Relaxed surfaces of SNa2O4 (Fddd)

Miller indices refer to the conventional cell with roughly a = 5.8 Å, b = 12.2 Å, c = 9.7 Å. A slab's termination, or an adsorbate's site, needn't be the most stable one. Unless it was free, the lattice is the bulk crystal's, which may come from another functional.

A (111) slab (12 Na, 24 O and 6 S atoms), relaxed in r2SCAN+rVV10:
42
Lattice="5.6144 0 0 -1.5001 6.5805 0 0 0 28.0766" pbc="T T F"
Na 3.419 6.341 7.538
O 2.707 0.415 8.109
O -0.358 5.13 8.13
O -0.109 1.596 8.601
Na 2.099 2.546 8.632
O 2.026 4.809 8.6
S 0.844 5.713 8.756
S 5.17 1.908 10.003
O 3.98 2.791 10.072
O 0.574 5.904 10.207
Na 3.883 5.063 10.281
O 0.744 2.565 10.609
O 4.852 0.674 10.771
Na 2.562 1.259 11.445
Na 0.837 4.362 12.014
O 4.143 4.988 12.665
O 2.665 3.079 12.89
Na 5.136 0.609 13.153
O 1.347 6.256 13.207
O -0.564 2.9 13.41
S 3.849 3.768 13.457
S 2.537 0.014 14.619
O 1.336 0.883 14.667
Na 1.25 3.173 14.924
O 3.539 4.107 14.869
O 3.721 0.703 15.187
O 0.743 5.375 15.412
Na 4.049 6.001 16.063
Na 3.824 2.523 16.632
O 1.534 3.108 17.305
O 0.028 1.217 17.468
Na 1.002 5.3 17.796
O 4.312 4.459 17.869
O 2.406 0.992 18.005
S 1.216 1.874 18.073
S 4.042 4.65 19.32
Na 4.287 1.236 19.444
O 0.88 2.186 19.476
O 2.86 5.554 19.477
O -0.371 5.233 19.946
O 3.679 3.368 19.968
Na 1.467 4.021 20.538

A (101) slab (20 Na, 40 O and 10 S atoms), relaxed in r2SCAN+rVV10:
70
Lattice="5.6144 0 0 0 12.1872 0 0 0 27.8939" pbc="T T F"
Na 0.884 7.685 7.513
Na 3.691 10.596 7.513
O 4.271 8.456 7.697
O 1.464 9.825 7.697
O 2.703 6.803 8.547
O 5.51 11.478 8.547
S 3.91 7.592 8.851
S 1.103 10.689 8.851
O 5.089 6.709 9.098
O 2.282 11.571 9.098
Na 2.255 1.513 9.942
Na 5.062 4.581 9.942
O 3.649 8.409 10.067
O 0.842 9.872 10.067
O 0.044 2.423 10.317
O 2.851 3.67 10.317
Na 1.307 7.598 10.523
Na 4.114 10.683 10.523
O 4.14 0.705 11.145
O 1.333 5.388 11.145
S 5.329 1.541 11.451
S 2.522 4.553 11.451
O 0.901 0.677 11.713
O 3.708 5.417 11.713
Na 3.841 7.608 12.367
Na 1.034 10.673 12.367
O 5.019 2.327 12.672
O 2.211 3.766 12.672
O 1.54 8.456 12.758
O 4.347 9.824 12.758
Na 2.737 1.537 13.025
Na 5.544 4.557 13.025
O 0.04 6.785 13.666
O 2.847 11.496 13.666
S 1.232 7.619 13.947
S 4.039 10.662 13.947
O 2.425 6.785 14.228
O 5.232 11.496 14.228
Na 5.342 1.537 14.868
Na 2.535 4.557 14.868
O 0.924 8.456 15.135
O 3.732 9.824 15.135
O 3.06 2.327 15.222
O 0.253 3.766 15.222
Na 4.238 7.608 15.527
Na 1.43 10.673 15.527
O 1.564 0.677 16.181
O 4.371 5.417 16.181
S 2.75 1.541 16.443
S 5.557 4.553 16.443
O 3.939 0.705 16.749
O 1.132 5.388 16.749
Na 1.157 7.598 17.37
Na 3.965 10.683 17.37
O 2.421 2.423 17.577
O 5.228 3.67 17.577
O 4.43 8.409 17.827
O 1.623 9.872 17.827
Na 0.209 1.513 17.952
Na 3.017 4.581 17.952
O 2.99 6.709 18.796
O 0.183 11.571 18.796
S 4.169 7.592 19.043
S 1.362 10.689 19.043
O 5.376 6.803 19.347
O 2.569 11.478 19.347
O 3.808 8.456 20.197
O 1.001 9.825 20.197
Na 1.58 7.685 20.38
Na 4.388 10.596 20.38

A (010) slab (8 Na, 16 O and 4 S atoms), relaxed in r2SCAN+rVV10:
28
Lattice="5.6144 0 0 -2.6143 4.9686 0 0 0 25.6322" pbc="T T F"
O 1.093 1.195 7.381
O -0.9 3.774 7.381
S 1.404 0 8.193
Na 4.448 1.607 8.255
Na 1.359 3.362 8.255
O 2.603 0.288 9.038
O -2.41 4.681 9.038
O -1.094 2.202 10.464
O 1.287 2.766 10.464
Na 2.695 0.906 11.272
S 0.096 2.484 11.305
Na 3.112 4.063 11.272
O 0.407 1.299 12.139
O -0.214 3.669 12.139
O 3.214 1.299 13.493
O 2.593 3.669 13.493
S 2.904 2.484 14.327
Na -0.112 0.906 14.36
Na 0.305 4.063 14.36
O 1.713 2.202 15.168
O 4.094 2.766 15.168
O 5.41 0.288 16.594
O 0.397 4.681 16.594
S 4.211 0 17.44
Na 1.641 1.607 17.378
Na -1.448 3.362 17.378
O 3.9 1.195 18.251
O 1.907 3.774 18.251

A (131) slab (16 Na, 32 O and 8 S atoms), relaxed in r2SCAN+rVV10:
56
Lattice="5.6144 0 0 1.1143 9.6269 0 0 0 27.834" pbc="T T F"
O 1.043 7.855 7.315
Na 3.035 8.972 7.862
S 6.215 7.587 8.686
O 5.305 1.775 8.764
Na 3.468 3.123 8.78
O 5.821 6.177 8.9
O 2.066 1.243 9.009
O 5.024 8.428 9.041
S 0.889 1.951 9.608
O 1.745 7.917 9.605
O 1.268 3.369 9.724
Na 3.684 6.596 9.866
Na 3.913 0.636 10.495
O 3.953 4.4 10.569
O 0.604 1.37 10.947
Na 0.651 5.139 10.949
Na 1.927 8.85 11.732
O 3.399 2.445 11.934
S 3.668 3.904 11.944
O 3.77 7.402 11.944
O 6.146 6.954 12.335
O 2.47 4.593 12.476
O 5.277 9.162 12.632
O 4.862 4.182 12.776
S 4.957 7.722 12.777
Na 1.056 2.635 12.873
O 1.372 0.37 13.659
Na 2.353 6.471 13.798
Na 3.647 1.264 14.036
O 4.628 7.365 14.175
Na 4.944 5.101 14.961
S 1.044 0.013 15.057
O 1.138 3.553 15.058
O 1.838 8.2 15.202
O 3.53 3.142 15.358
O 5.469 0.781 15.499
O 2.23 0.333 15.89
S 2.332 3.831 15.89
O 2.602 5.29 15.9
Na 5.188 8.513 16.102
Na 5.349 2.596 16.885
O 5.397 6.365 16.887
O 2.047 3.335 17.265
Na 2.088 7.099 17.339
Na 2.316 1.139 17.968
O 4.732 4.366 18.11
S 5.111 5.784 18.226
O 5.37 9.445 18.229
O 3.935 6.493 18.825
O 2.09 8.934 18.793
O 5.794 1.558 18.934
S 5.4 0.148 19.148
Na 2.532 4.612 19.054
O 0.695 5.96 19.07
Na 4.079 8.39 19.972
O 6.072 9.507 20.519

A (111) slab (20 Na, 40 O and 10 S atoms), relaxed in r2SCAN+rVV10 with the first 28 atoms held:
70
Lattice="5.6144 0 0 -1.5001 6.5805 0 0 0 37.2785" pbc="T T F"
S 2.539 0.012 14.613
O 1.349 0.891 14.67
Na 1.249 3.179 14.915
O 3.539 4.098 14.875
O 3.73 0.68 15.188
O 0.732 5.371 15.394
Na 4.056 6 16.066
Na 3.83 2.487 16.612
O 1.539 3.116 17.284
O 0.042 1.226 17.49
O 4.347 4.389 17.803
Na 1.022 5.308 17.762
O 2.423 1.015 18.007
S 1.232 1.895 18.064
S 4.039 4.716 19.214
O 2.849 5.596 19.271
Na 4.249 1.303 19.516
O 0.925 2.222 19.476
O -0.384 5.385 19.789
O 3.732 3.495 19.995
Na 1.442 4.124 20.667
Na 1.215 0.611 21.213
O 4.54 1.24 21.885
O 1.542 5.931 22.091
O 1.732 2.513 22.404
Na 4.023 3.433 22.363
O 3.923 5.72 22.608
S 4.232 0.019 22.665
Na 3.42 6.34 7.538
O 2.707 0.414 8.107
O -0.358 5.128 8.13
O -0.108 1.595 8.6
Na 2.099 2.546 8.629
O 2.027 4.808 8.599
S 0.844 5.712 8.755
S 5.172 1.908 10.002
O 3.981 2.79 10.07
O 0.575 5.904 10.206
Na 3.885 5.062 10.282
O 0.745 2.567 10.606
O 4.855 0.674 10.771
Na 2.565 1.263 11.44
Na 0.835 4.363 12.013
O 4.145 4.989 12.673
O 2.663 3.083 12.888
Na 5.141 0.609 13.153
O 1.346 6.263 13.199
O -0.567 2.896 13.409
S 3.848 3.767 13.461
S 1.424 2.845 23.818
O 0.224 3.715 23.87
O 3.926 0.348 24.08
Na 0.131 6.003 24.126
O 2.609 3.528 24.39
O 1.127 1.622 24.606
Na 4.437 2.248 25.266
Na 2.707 5.349 25.838
O 0.417 5.937 26.507
O 4.527 4.044 26.672
Na 1.387 1.549 26.997
O 4.697 0.707 27.072
O 1.29 3.821 27.208
S 0.1 4.703 27.277
S 4.427 0.899 28.523
Na 3.173 4.066 28.649
O 3.245 1.803 28.68
O -0.235 5.016 28.679
O 0.015 1.483 29.148
O 2.565 6.197 29.172
Na 1.852 0.271 29.74
